Relaxed structures: In0.0625Al0.9375Sb/Al0.375Ga0.625Sb on In0.0625Al0.9375Sb(001)

Each layer is strained to the substrate's lattice, and an alloy is one quasirandom cell.

Bulk Al0.375Ga0.625Sb, strained in its (001) plane (Al0.375Ga0.625Sb), relaxed in r2SCAN+rVV10:
{"group": "Pm", "cell": {"a": 8.75, "b": 8.75, "c": 12.164, "beta": 90.0}, "sites": [["Al", "1a", 0.5003, 0, 0.5629], ["Al", "1a", 0.9993, 0, 0.0619], ["Al", "1a", 0.9996, 0, 0.5632], ["Al", "1b", 0.9998, 0.5, 0.5634], ["Al", "2c", 0.2505, 0.2506, 0.312], ["Ga", "1a", 0.5007, 0, 0.0617], ["Ga", "1b", 0.5005, 0.5, 0.5631], ["Ga", "1b", 0.5007, 0.5, 0.0618], ["Ga", "1b", 0.9994, 0.5, 0.0618], ["Ga", "2c", 0.2506, 0.2505, 0.8132], ["Ga", "2c", 0.7494, 0.2506, 0.3118], ["Ga", "2c", 0.7494, 0.2505, 0.8132], ["Sb", "1a", 0.25, 0, 0.4375], ["Sb", "1a", 0.2512, 0, 0.9372], ["Sb", "1a", 0.7488, 0, 0.9366], ["Sb", "1a", 0.7499, 0, 0.4364], ["Sb", "1b", 0.2501, 0.5, 0.938], ["Sb", "1b", 0.2512, 0.5, 0.4383], ["Sb", "1b", 0.7489, 0.5, 0.4372], ["Sb", "1b", 0.7499, 0.5, 0.9375], ["Sb", "2c", 0.5002, 0.2512, 0.6882], ["Sb", "2c", 0.501, 0.2501, 0.1862], ["Sb", "2c", 0.9989, 0.2512, 0.1871], ["Sb", "2c", 0.9997, 0.25, 0.6891]]}

A superlattice of the two layers (31 Al, 15 Ga, 2 In and 48 Sb atoms), relaxed in r2SCAN:
96
Lattice="8.7497 0 0 0 8.7497 0 0 0 36.8047" pbc="T T T"
Al 0 4.38 0.793
Al 4.375 4.379 0.801
In 0 8.746 0.797
Al 4.375 8.746 0.793
Sb 2.186 4.379 2.339
Sb 6.564 4.379 2.339
Sb 2.272 8.748 2.414
Sb 6.478 8.748 2.414
Al 2.199 2.205 3.902
Al 6.551 2.205 3.902
Al 2.199 6.548 3.906
Al 6.551 6.548 3.906
Sb 0 2.188 5.426
Sb 4.375 2.199 5.446
Sb 0 6.563 5.429
Sb 4.375 6.553 5.449
Al 0 0.001 6.97
Al 4.375 0.001 6.974
Al 0 4.375 6.968
Al 4.375 4.375 6.973
Sb 2.187 0.001 8.514
Sb 6.563 0.001 8.514
Sb 2.196 4.375 8.496
Sb 6.553 4.375 8.496
Al 2.202 2.199 10.039
Al 6.547 2.199 10.039
Al 2.202 6.552 10.039
Al 6.548 6.552 10.039
Sb 0 2.269 11.531
Sb 0 6.481 11.532
Sb 4.375 2.186 11.602
Sb 4.375 6.564 11.603
Al 4.375 0.001 13.149
Al 0 4.374 13.148
Al 4.375 4.374 13.142
In 0 0.001 13.156
Sb 2.192 4.373 14.686
Sb 6.558 4.373 14.686
Sb 2.275 0.002 14.774
Sb 6.475 0.002 14.774
Al 2.203 2.21 16.263
Al 6.547 2.21 16.263
Al 2.203 6.54 16.255
Al 6.547 6.54 16.255
Sb 0 2.197 17.777
Sb 4.375 2.207 17.815
Sb 4.375 6.543 17.803
Sb 0 6.552 17.765
Ga 0.001 4.381 19.305
Ga 4.376 4.381 19.337
Al 0 8.742 19.299
Ga 4.375 8.743 19.307
Sb 2.181 4.382 20.832
Sb 6.57 4.382 20.832
Sb 2.195 8.741 20.829
Sb 6.555 8.741 20.829
Al 2.19 2.188 22.353
Al 6.56 2.188 22.353
Ga 2.19 6.559 22.351
Ga 6.56 6.559 22.35
Sb 0 2.185 23.877
Sb 4.375 2.198 23.885
Sb 0 6.564 23.865
Sb 4.375 6.553 23.873
Al 0 4.377 25.397
Ga 4.374 4.379 25.405
Al 0 8.747 25.402
Al 4.375 8.748 25.404
Sb 2.195 4.377 26.922
Sb 6.553 4.377 26.923
Sb 2.186 8.747 26.929
Sb 6.564 8.748 26.929
Ga 2.19 2.19 28.441
Ga 6.56 2.19 28.441
Ga 2.19 6.559 28.44
Ga 6.559 6.56 28.44
Sb 0 6.554 29.947
Sb 4.374 6.568 29.946
Sb 0 2.194 29.954
Sb 4.375 2.181 29.953
Ga 4.375 4.38 31.44
Ga 0 4.38 31.466
Al 0 8.743 31.477
Ga 4.374 8.744 31.47
Sb 2.205 4.38 32.962
Sb 6.544 4.38 32.962
Sb 2.198 8.741 33
Sb 6.551 8.741 33
Al 2.209 2.201 34.506
Al 6.541 2.201 34.506
Ga 2.208 6.544 34.499
Ga 6.541 6.544 34.499
Sb 0 2.274 35.986
Sb 0 6.48 35.973
Sb 4.375 2.192 36.071
Sb 4.375 6.557 36.055
